Relaxed structures: Fm-3m Li2Te(111) on F-43m ZnSe(111)A

3 cells of Li2Te(111) on 4 of ZnSe(111)A, with [11-2] along [10-1]; the film is strained by +0.5% and +0.5% in the plane and −0.2% along its normal. The learned potential PET-MAD placed the film on the substrate, for up to three pairs of terminations. DFT then relaxed up to 6 Å on each side of the interface, with the rest of the substrate held and the rest of the film rigid, and the same atoms of each slab alone.

The interface (30 Li, 28 Se, 15 Te and 28 Zn atoms), relaxed in r2SCAN+rVV10:
101
Lattice="7.9828 0 0 -3.9914 6.9133 0 0 0 53.76" pbc="T T F"
Zn 5.972 1.14 7.272
Se -1.987 5.759 7.938
Se -0.062 2.266 8.037
Se 4.044 2.282 8.065
Se 2.007 5.814 8.07
Zn 1.977 3.442 8.803
Zn -1.993 3.614 8.987
Zn -3.844 6.835 8.988
Zn -0.131 6.833 8.991
Se 1.993 3.455 11.282
Se -1.996 3.461 11.412
Se -3.987 6.91 11.414
Se -0.004 6.912 11.417
Zn 1.996 1.152 12.186
Zn 5.987 1.152 12.186
Zn 0 4.609 12.186
Zn 3.991 4.609 12.186
Se 1.996 1.152 14.63
Se 5.987 1.152 14.63
Se 0 4.609 14.63
Se 3.991 4.609 14.63
Zn 0 2.304 15.445
Zn 3.991 2.304 15.445
Zn -1.996 5.761 15.445
Zn 1.996 5.761 15.445
Se 0 2.304 17.889
Se 3.991 2.304 17.889
Se -1.996 5.761 17.889
Se 1.996 5.761 17.889
Zn 0 0 18.704
Zn 3.991 0 18.704
Zn -1.996 3.457 18.704
Zn 1.996 3.457 18.704
Se 0 0 21.148
Se 3.991 0 21.148
Se -1.996 3.457 21.148
Se 1.996 3.457 21.148
Zn 1.996 1.152 21.963
Zn 5.987 1.152 21.963
Zn 0 4.609 21.963
Zn 3.991 4.609 21.963
Se 2.015 1.076 24.402
Se 6.031 1.216 24.403
Se -0.009 4.612 24.396
Se 3.902 4.622 24.402
Zn 3.983 2.303 25.126
Zn 0.095 2.324 25.24
Zn -2.04 5.664 25.242
Zn 1.924 5.84 25.242
Se 3.975 2.3 27.642
Se 0.27 2.244 27.66
Se -2.213 5.555 27.66
Se 1.898 6.038 27.661
Zn -1.813 3.23 28.274
Zn 2.081 3.745 28.284
Zn -0.31 6.848 28.285
Li 7.967 0.01 28.935
Li -0.025 4.6 30.249
Li 3.97 2.297 30.261
Te 2.753 0.009 30.986
Te 6.56 2.388 30.985
Te 2.591 4.492 30.988
Li 1.248 2.208 31.861
Li 5.25 4.697 31.859
Li 1.415 6.9 31.86
Li 2.696 0 33.791
Li 6.584 2.347 33.789
Li 2.606 4.541 33.791
Te 1.283 2.272 34.683
Te 5.281 4.629 34.681
Te 1.331 6.902 34.682
Li 3.962 2.297 35.621
Li -0.029 4.602 35.621
Li 3.962 6.906 35.621
Li 1.301 2.297 37.49
Li 5.293 4.602 37.49
Li 1.301 6.906 37.49
Te 3.962 2.297 38.425
Te -0.029 4.602 38.425
Te 3.962 6.906 38.425
Li 6.623 2.297 39.359
Li 2.632 4.602 39.359
Li -1.36 6.906 39.359
Li 3.962 2.297 41.227
Li -0.029 4.602 41.227
Li 3.962 6.906 41.227
Te 6.623 2.297 42.162
Te 2.632 4.602 42.162
Te -1.36 6.906 42.162
Li 1.297 2.298 43.092
Li 5.289 4.602 43.092
Li 1.297 6.907 43.092
Li 6.63 2.3 44.944
Li 2.638 4.605 44.944
Li -1.353 6.909 44.944
Te 1.305 2.299 45.9
Te 5.296 4.604 45.9
Te 1.305 6.908 45.9
Li 3.965 2.301 46.553
Li -0.026 4.606 46.553
Li 3.965 6.91 46.553

The strained slab of Fm-3m Li2Te(111) alone (30 Li and 15 Te atoms), relaxed in r2SCAN+rVV10:
45
Lattice="7.9828 0 0 -3.9914 6.9133 0 0 0 30.24" pbc="T T F"
Li 3.96 2.294 7.015
Li -0.032 4.598 7.012
Li 3.958 6.903 7.013
Te 6.62 2.293 7.656
Te 2.628 4.597 7.656
Te -1.362 6.902 7.656
Li 1.298 2.293 8.614
Li 5.29 4.601 8.614
Li 1.301 6.903 8.614
Li 6.614 2.295 10.458
Li 2.623 4.598 10.459
Li -1.367 6.904 10.459
Te 1.293 2.294 11.397
Te 5.284 4.599 11.397
Te 1.293 6.903 11.398
Li 3.953 2.297 12.296
Li -0.038 4.601 12.296
Li 3.953 6.906 12.296
Li 1.292 2.297 14.165
Li 5.284 4.601 14.165
Li 1.292 6.906 14.165
Te 3.953 2.297 15.099
Te -0.038 4.601 15.099
Te 3.953 6.906 15.099
Li 6.614 2.297 16.034
Li 2.623 4.601 16.034
Li -1.369 6.906 16.034
Li 3.953 2.297 17.902
Li -0.038 4.601 17.902
Li 3.953 6.906 17.902
Te 6.614 2.297 18.837
Te 2.623 4.601 18.837
Te -1.369 6.906 18.837
Li 1.289 2.297 19.767
Li 5.28 4.602 19.767
Li 1.289 6.906 19.767
Li 6.621 2.3 21.618
Li 2.629 4.604 21.618
Li -1.362 6.909 21.618
Te 1.296 2.299 22.575
Te 5.287 4.603 22.575
Te 1.296 6.908 22.575
Li 3.956 2.301 23.228
Li -0.035 4.605 23.228
Li 3.956 6.91 23.228

The interface (30 Li, 28 Se, 15 Te and 28 Zn atoms), relaxed in r2SCAN+rVV10:
101
Lattice="7.9828 0 0 -3.9914 6.9133 0 0 0 56" pbc="T T F"
Se 3.997 2.266 7.544
Se 1.966 5.786 7.546
Se -1.95 5.787 7.55
Zn 4 0.006 8.524
Zn 2.423 3.704 8.572
Zn 5.571 3.703 8.573
Zn 3.998 6.431 8.572
Se 0.004 0.018 10.947
Se 1.983 3.449 10.946
Se -1.98 3.45 10.95
Se 3.994 0.002 10.973
Zn 2.017 1.144 11.77
Zn 5.972 1.144 11.769
Zn 0.002 4.631 11.769
Zn 3.991 4.611 11.778
Se 1.996 1.152 14.216
Se 5.987 1.152 14.216
Se 0 4.609 14.216
Se 3.991 4.609 14.216
Zn 0 2.304 15.03
Zn 3.991 2.304 15.03
Zn -1.996 5.761 15.03
Zn 1.996 5.761 15.03
Se 0 2.304 17.475
Se 3.991 2.304 17.475
Se -1.996 5.761 17.475
Se 1.996 5.761 17.475
Zn 0 0 18.289
Zn 3.991 0 18.289
Zn -1.996 3.457 18.289
Zn 1.996 3.457 18.289
Se 0 0 20.733
Se 3.991 0 20.733
Se -1.996 3.457 20.733
Se 1.996 3.457 20.733
Zn 1.996 1.152 21.548
Zn 5.987 1.152 21.548
Zn 0 4.609 21.548
Zn 3.991 4.609 21.548
Se 1.996 1.152 23.992
Se 5.987 1.152 23.992
Se 0 4.609 23.992
Se 3.991 4.609 23.992
Zn 2.002 5.762 24.656
Zn 0.008 2.307 24.821
Zn -1.988 5.763 24.814
Zn 3.962 2.287 24.975
Se 2.07 5.821 27.015
Se 0.037 2.394 27.298
Se -1.895 5.74 27.282
Zn 0.07 0.032 27.438
Se 3.801 2.208 27.575
Zn 5.855 3.378 27.662
Zn 1.895 3.787 28.433
Zn 0.22 6.661 28.452
Se 0.787 5.05 30.13
Li 2.907 5.635 31.942
Li -0.774 3.495 31.98
Li 3.104 1.063 32.287
Te 5.776 1.14 32.742
Te -2.289 5.7 32.73
Te 1.805 3.304 33.004
Li 0.384 1.046 33.796
Li 4.476 3.418 33.795
Li 0.443 5.678 33.792
Li 5.758 1.102 35.612
Li -2.235 5.702 35.607
Li 1.777 3.37 35.745
Te 0.425 1.071 36.603
Te 4.447 3.396 36.602
Te 0.43 5.707 36.578
Li 3.099 1.087 37.525
Li -0.893 3.392 37.525
Li 3.099 5.696 37.525
Li 0.438 1.087 39.393
Li 4.429 3.392 39.393
Li 0.438 5.696 39.393
Te 3.099 1.087 40.328
Te -0.893 3.392 40.328
Te 3.099 5.696 40.328
Li 5.76 1.087 41.262
Li 1.768 3.392 41.262
Li -2.223 5.696 41.262
Li 3.099 1.087 43.131
Li -0.893 3.392 43.131
Li 3.099 5.696 43.131
Te 5.76 1.087 44.065
Te 1.768 3.392 44.065
Te -2.223 5.696 44.065
Li 0.434 1.088 44.995
Li 4.426 3.392 44.995
Li 0.434 5.697 44.995
Li 5.766 1.09 46.847
Li 1.775 3.395 46.847
Li -2.217 5.699 46.847
Te 0.442 1.089 47.803
Te 4.433 3.394 47.803
Te 0.442 5.698 47.803
Li 3.102 1.091 48.456
Li -0.89 3.396 48.456
Li 3.102 5.7 48.456
